Relaxed structures: Mn3GaVSe8

Biaxial strain was applied to Mn3GaVSe8 in the (0001) plane. Positive strain is tensile. Indices refer to the conventional cell of the ordered crystal (R3m). The atoms and the rest of the lattice relaxed, so that the only stress is the imposed one.

Mn3GaVSe8 (R3m), -1% biaxial strain in the (0001) plane, spin-polarized, relaxed in PBEsol (GPAW) (doubtful):
{"group": "R3m", "cell": {"a": 7.065, "c": 16.94}, "sites": [["Ga", "3a", 0, 0, 0.4566], ["Mn", "9b", 0.1808, 0.3616, 0.6664], ["Se", "3a", 0, 0, 0.0876], ["Se", "3a", 0, 0, 0.5984], ["Se", "9b", 0.1765, 0.353, 0.9276], ["Se", "9b", 0.189, 0.3781, 0.4206], ["V", "3a", 0, 0, 0.8721]]}

Mn3GaVSe8 (R3m), -0.5% biaxial strain in the (0001) plane, spin-polarized, relaxed in PBEsol (GPAW) (doubtful):
{"group": "R3m", "cell": {"a": 7.1, "c": 16.896}, "sites": [["Ga", "3a", 0, 0, 0.456], ["Mn", "9b", 0.1807, 0.3614, 0.6665], ["Se", "3a", 0, 0, 0.0876], ["Se", "3a", 0, 0, 0.5983], ["Se", "9b", 0.1759, 0.3519, 0.9277], ["Se", "9b", 0.189, 0.378, 0.4206], ["V", "3a", 0, 0, 0.8722]]}

Mn3GaVSe8 (R3m), +0.5% biaxial strain in the (0001) plane, spin-polarized, relaxed in PBEsol (GPAW) (doubtful):
{"group": "R3m", "cell": {"a": 7.172, "c": 16.845}, "sites": [["Ga", "3a", 0, 0, 0.4552], ["Mn", "9b", 0.1808, 0.3616, 0.6665], ["Se", "3a", 0, 0, 0.0882], ["Se", "3a", 0, 0, 0.5983], ["Se", "9b", 0.1748, 0.3497, 0.9276], ["Se", "9b", 0.1888, 0.3776, 0.4207], ["V", "3a", 0, 0, 0.8721]]}

Mn3GaVSe8 (R3m), +1% biaxial strain in the (0001) plane, spin-polarized, relaxed in PBEsol (GPAW) (doubtful):
{"group": "R3m", "cell": {"a": 7.208, "c": 16.831}, "sites": [["Ga", "3a", 0, 0, 0.455], ["Mn", "9b", 0.181, 0.362, 0.6665], ["Se", "3a", 0, 0, 0.0889], ["Se", "3a", 0, 0, 0.5983], ["Se", "9b", 0.1743, 0.3486, 0.9274], ["Se", "9b", 0.1887, 0.3773, 0.4207], ["V", "3a", 0, 0, 0.872]]}

Mn3GaVSe8 (R3m), +1% biaxial strain in the (0001) plane, other dimensions held, spin-polarized, relaxed in PBEsol (GPAW) (doubtful):
{"group": "R3m", "cell": {"a": 7.208, "c": 16.859}, "sites": [["Ga", "3a", 0, 0, 0.4552], ["Mn", "9b", 0.181, 0.3621, 0.6665], ["Se", "3a", 0, 0, 0.0889], ["Se", "3a", 0, 0, 0.5983], ["Se", "9b", 0.1743, 0.3486, 0.9274], ["Se", "9b", 0.1886, 0.3773, 0.4207], ["V", "3a", 0, 0, 0.8719]]}
